Relaxed structures: R-3m PtCoO2(0001) on P63/mmc Ta2AlC(0001)

9 cells of PtCoO2(0001) on 7 of Ta2AlC(0001), with [11-20] along [5-4-10]; the film is strained by −3.9% and −3.9% in the plane and +1.8% along its normal. The learned potential PET-MAD placed the film on the substrate, for up to three pairs of terminations. DFT then relaxed up to 6 Å on each side of the interface, with the rest of the substrate held and the rest of the film rigid, and the same atoms of each slab alone.

The interface (14 Al, 14 C, 18 Co, 36 O, 18 Pt and 28 Ta atoms), relaxed in r2SCAN+rVV10:
128
Lattice="-1.5339 7.9705 0 -6.1357 -5.3137 0 0 0 38.4" pbc="T T F"
Al -6.135 -3.548 7.141
Al -4.601 -0.891 7.141
Al -1.534 -0.891 7.141
Al -6.135 1.766 7.141
Al -3.067 1.766 7.141
Al -4.601 4.423 7.141
Al -1.534 4.423 7.141
Ta -6.137 -1.77 9.366
Ta -3.069 -1.77 9.366
Ta -4.603 0.887 9.366
Ta -1.535 0.887 9.366
Ta -6.137 3.543 9.366
Ta -3.069 3.543 9.366
Ta -1.535 6.2 9.366
C -4.601 -2.657 10.618
C -6.135 0 10.618
C -3.067 0 10.618
C 0.001 0 10.618
C -4.601 2.657 10.618
C -1.533 2.657 10.618
C -3.067 5.314 10.618
Ta -6.136 -3.542 11.886
Ta -4.602 -0.886 11.886
Ta -1.534 -0.886 11.886
Ta -6.136 1.771 11.886
Ta -3.068 1.771 11.886
Ta -4.602 4.428 11.886
Ta -1.534 4.428 11.886
Al -6.136 -1.771 14.105
Al -3.068 -1.771 14.105
Al -4.602 0.886 14.105
Al -1.534 0.886 14.105
Al -6.136 3.542 14.105
Al -3.068 3.542 14.105
Al -1.534 6.199 14.105
Ta -6.127 -3.549 16.335
Ta -4.584 -0.865 16.33
Ta -1.53 -0.885 16.338
Ta -6.142 1.775 16.34
Ta -3.056 1.776 16.343
Ta -4.594 4.444 16.344
Ta -1.551 4.441 16.326
C -4.593 2.662 17.547
C -4.608 -2.647 17.605
C -6.134 0.003 17.584
C -3.066 0.04 17.608
C -7.636 2.671 17.622
C -1.52 2.666 17.59
C -3.085 5.309 17.625
Ta -6.14 -1.749 18.763
Ta -3.066 -1.694 18.857
Ta -4.658 0.941 18.861
Ta -1.499 0.872 18.852
Ta -3.07 3.49 18.87
Ta -6.054 3.573 18.857
Ta -1.563 6.19 18.855
Pt -1.446 -0.843 21.041
Pt -5.66 -4.364 21.131
Pt -3.552 -2.698 21.131
Pt -3.935 -0.025 21.13
Pt -6.455 0.933 21.116
Pt -2.012 1.936 21.12
Pt -4.541 2.706 21.074
Pt -2.398 4.561 21.109
Pt -6.029 -1.706 21.215
O -5.527 -4.347 23.342
O -3.482 -2.593 23.344
O -1.432 -0.81 23.303
O -3.992 0.069 23.342
O -6.535 0.96 23.335
O -1.948 1.854 23.34
O -4.502 2.729 23.314
O -2.449 4.501 23.332
O -6.031 -1.698 23.407
Co -2.962 -1.109 24.331
Co -0.925 0.664 24.332
Co -3.48 1.551 24.331
Co -6.033 2.438 24.331
Co -3.986 4.205 24.331
Co -1.942 5.982 24.327
Co -5.008 -2.88 24.361
Co -5.521 -0.218 24.357
Co -1.434 3.322 24.356
O -4.489 -1.398 25.369
O -2.458 0.369 25.355
O -5.009 1.267 25.36
O -7.568 2.144 25.354
O -0.415 2.134 25.369
O -2.975 3.023 25.36
O -5.512 3.904 25.362
O -0.926 4.807 25.367
O -3.472 5.682 25.354
Pt -6.542 -3.169 27.369
Pt -4.497 -1.398 27.369
Pt -7.054 -0.512 27.369
Pt -2.452 0.374 27.369
Pt -5.008 1.259 27.369
Pt -7.565 2.145 27.369
Pt -2.963 3.03 27.369
Pt -5.52 3.916 27.369
Pt -3.475 5.687 27.369
O -6.54 -3.167 29.341
O -4.494 -1.395 29.341
O -7.051 -0.51 29.341
O -2.449 0.376 29.341
O -5.006 1.261 29.341
O -7.562 2.147 29.341
O -2.96 3.033 29.341
O -5.517 3.918 29.341
O -3.472 5.689 29.341
Co -5.518 -4.349 30.397
Co -3.472 -2.577 30.397
Co -6.029 -1.692 30.397
Co -1.427 -0.806 30.397
Co -3.984 0.08 30.397
Co -6.54 0.965 30.397
Co -1.938 1.851 30.397
Co -4.495 2.736 30.397
Co -2.45 4.508 30.397
O -5.007 -2.872 31.321
O -2.962 -1.101 31.321
O -5.518 -0.215 31.321
O -0.916 0.67 31.321
O -3.473 1.556 31.321
O -6.029 2.441 31.321
O -1.428 3.327 31.321
O -3.984 4.213 31.321
O -1.939 5.984 31.321

The strained slab of R-3m PtCoO2(0001) alone (18 Co, 36 O and 18 Pt atoms), relaxed in r2SCAN+rVV10:
72
Lattice="-1.5339 7.9705 0 -6.1357 -5.3137 0 0 0 24" pbc="T T F"
Pt -5.508 -4.337 6.972
Pt -3.463 -2.566 6.972
Pt -6.019 -1.68 6.972
Pt -1.417 -0.795 6.972
Pt -3.974 0.091 6.972
Pt -6.53 0.976 6.972
Pt -1.929 1.862 6.972
Pt -4.485 2.747 6.972
Pt -2.44 4.519 6.972
O -5.503 -4.322 9.091
O -3.457 -2.55 9.091
O -6.014 -1.665 9.091
O -1.412 -0.779 9.091
O -3.969 0.106 9.091
O -6.525 0.992 9.091
O -1.923 1.877 9.091
O -4.48 2.763 9.091
O -2.435 4.534 9.091
Co -4.991 -2.846 10.096
Co -2.946 -1.075 10.096
Co -5.503 -0.189 10.096
Co -0.901 0.697 10.096
Co -3.457 1.582 10.096
Co -6.014 2.468 10.096
Co -1.412 3.353 10.096
Co -3.969 4.239 10.096
Co -1.923 6.01 10.096
O -6.525 -3.142 11.122
O -4.48 -1.371 11.122
O -7.037 -0.485 11.122
O -2.435 0.401 11.122
O -4.991 1.286 11.122
O -7.548 2.172 11.122
O -2.946 3.057 11.122
O -5.503 3.943 11.122
O -3.458 5.714 11.122
Pt -6.524 -3.142 13.136
Pt -4.479 -1.371 13.136
Pt -7.035 -0.485 13.136
Pt -2.434 0.401 13.136
Pt -4.99 1.286 13.136
Pt -7.547 2.172 13.136
Pt -2.945 3.057 13.136
Pt -5.502 3.943 13.136
Pt -3.456 5.714 13.136
O -6.521 -3.14 15.108
O -4.476 -1.368 15.108
O -7.033 -0.483 15.108
O -2.431 0.403 15.108
O -4.987 1.288 15.108
O -7.544 2.174 15.108
O -2.942 3.06 15.108
O -5.499 3.945 15.108
O -3.454 5.716 15.108
Co -5.499 -4.322 16.165
Co -3.454 -2.55 16.165
Co -6.011 -1.665 16.165
Co -1.409 -0.779 16.165
Co -3.965 0.106 16.165
Co -6.522 0.992 16.165
Co -1.92 1.878 16.165
Co -4.477 2.763 16.165
Co -2.432 4.534 16.165
O -4.989 -2.845 17.088
O -2.943 -1.074 17.088
O -5.5 -0.188 17.088
O -0.898 0.697 17.088
O -3.455 1.583 17.088
O -6.011 2.468 17.088
O -1.409 3.354 17.088
O -3.966 4.24 17.088
O -1.921 6.011 17.088

The interface (14 Al, 14 C, 18 Co, 36 O, 18 Pt and 28 Ta atoms), relaxed in r2SCAN+rVV10:
128
Lattice="-1.5339 7.9705 0 -6.1357 -5.3137 0 0 0 38.4" pbc="T T F"
Ta -6.131 -3.541 7.217
Ta -4.597 -0.884 7.217
Ta -1.529 -0.884 7.217
Ta -6.131 1.773 7.217
Ta -3.063 1.773 7.217
Ta -4.597 4.43 7.217
Ta -1.53 4.43 7.217
C -4.596 -2.656 8.498
C -6.13 0 8.498
C -3.062 0 8.498
C -7.664 2.657 8.498
C -4.596 2.657 8.498
C -1.529 2.657 8.498
C -3.062 5.314 8.498
Ta -6.132 -1.77 9.759
Ta -3.064 -1.77 9.759
Ta -4.598 0.886 9.759
Ta -1.53 0.886 9.759
Ta -6.132 3.543 9.759
Ta -3.064 3.543 9.759
Ta -1.53 6.2 9.759
Al -6.136 -3.542 11.966
Al -4.602 -0.886 11.966
Al -1.534 -0.886 11.966
Al -6.136 1.771 11.966
Al -3.068 1.771 11.966
Al -4.602 4.428 11.966
Al -1.534 4.428 11.966
Ta -6.124 -1.766 14.198
Ta -3.064 -1.766 14.201
Ta -4.594 0.896 14.197
Ta -1.527 0.893 14.196
Ta -3.059 3.55 14.195
Ta -6.131 3.556 14.2
Ta -1.526 6.207 14.196
C -3.059 0.002 15.446
C -4.593 2.647 15.448
C -1.536 2.652 15.446
C -4.597 -2.663 15.49
C -6.119 0.002 15.457
C -0.004 0.003 15.461
C -3.06 5.298 15.459
Ta -6.16 -3.553 16.704
Ta -4.58 -0.89 16.694
Ta -1.546 -0.912 16.692
Ta -6.132 1.771 16.685
Ta -3.06 1.751 16.713
Ta -4.588 4.388 16.696
Ta -1.508 4.402 16.689
Al -1.536 6.195 18.81
Al -2.98 -2.031 19.038
Al -5.932 -1.578 19.04
Al -1.779 0.551 19.036
Al -4.74 1.258 19.032
Al -2.644 3.479 19.036
Al -6.397 3.595 19.033
Pt -4.6 -2.661 20.965
Pt -0.461 0.866 21.043
Pt -3.054 1.771 20.955
Pt -3.589 4.465 21.042
Pt -2.534 -0.858 21.09
Pt -5.122 -0.035 21.05
Pt -5.593 2.624 21.079
Pt -1.05 3.539 21.081
Pt -1.523 6.19 21.14
O -4.59 -2.665 23.312
O -2.542 -0.892 23.328
O -5.104 -0.016 23.32
O -0.49 0.882 23.321
O -3.055 1.764 23.29
O -5.613 2.645 23.327
O -1.012 3.538 23.327
O -3.572 4.428 23.318
O -1.521 6.193 23.352
Co -6.121 -2.958 24.314
Co -4.08 -1.191 24.315
Co -6.636 -0.304 24.328
Co -2.032 0.588 24.308
Co -4.587 1.465 24.308
Co -7.144 2.356 24.328
Co -2.548 3.24 24.307
Co -5.102 4.127 24.314
Co -3.057 5.899 24.327
O -5.098 -4.135 25.344
O -3.059 -2.369 25.344
O -5.61 -1.486 25.344
O -1.013 -0.59 25.346
O -3.562 0.289 25.338
O -6.116 1.174 25.347
O -1.524 2.064 25.338
O -4.079 2.942 25.338
O -2.037 4.711 25.346
Pt -5.098 -4.136 27.347
Pt -3.053 -2.365 27.347
Pt -5.609 -1.479 27.347
Pt -1.007 -0.593 27.347
Pt -3.564 0.292 27.347
Pt -6.12 1.178 27.347
Pt -1.519 2.063 27.347
Pt -4.075 2.949 27.347
Pt -2.03 4.72 27.347
O -5.095 -4.134 29.319
O -3.05 -2.363 29.319
O -5.606 -1.477 29.319
O -1.004 -0.591 29.319
O -3.561 0.294 29.319
O -6.118 1.18 29.319
O -1.516 2.065 29.319
O -4.072 2.951 29.319
O -2.027 4.722 29.319
Co -4.584 -2.659 30.376
Co -2.539 -0.888 30.376
Co -5.096 -0.002 30.376
Co -0.494 0.883 30.376
Co -3.05 1.769 30.376
Co -5.607 2.655 30.376
Co -1.005 3.54 30.376
Co -3.562 4.426 30.376
Co -1.516 6.197 30.376
O -6.119 -2.954 31.299
O -4.074 -1.183 31.299
O -6.63 -0.297 31.299
O -2.028 0.589 31.299
O -4.585 1.474 31.299
O -7.141 2.36 31.299
O -2.54 3.246 31.299
O -5.096 4.131 31.299
O -3.051 5.902 31.299
